Relaxed crystal structures

Ga2Se5 (C2/m), relaxed in optB86b-vdW:
{"group": "C2/m", "cell": {"a": 12.39, "b": 3.81, "c": 9.052, "beta": 125.45}, "sites": [["Ga", "4i", 0.3804, 0, 0.6023], ["Se", "2a", 0, 0, 0], ["Se", "4i", 0.1801, 0, 0.6082], ["Se", "4i", 0.4099, 0, 0.1121]]}

Ga2Se5 (Cc), relaxed in optB86b-vdW:
{"group": "Cc", "cell": {"a": 3.841, "b": 14.872, "c": 12.331, "beta": 88.14}, "sites": [["Ga", "4a", 0.007, 0.0022, 0.3273], ["Ga", "4a", 0.5251, 0.8864, 0.1648], ["Se", "4a", 0.0603, 0.6946, 0.2412], ["Se", "4a", 1.027, 0.9867, 0.1236], ["Se", "4a", 0.5014, 0.902, 0.3685], ["Se", "4a", -0.0294, 0.1539, 0.3886], ["Se", "4a", 0.5016, 0.7368, 0.0961]]}

SiTe (Cmcm), relaxed in optB86b-vdW:
{"group": "Cmcm", "cell": {"a": 3.864, "b": 14.582, "c": 4.09}, "sites": [["Si", "4c", 0, 0.0425, 0.25], ["Te", "4c", 0, 0.6574, 0.25]]}
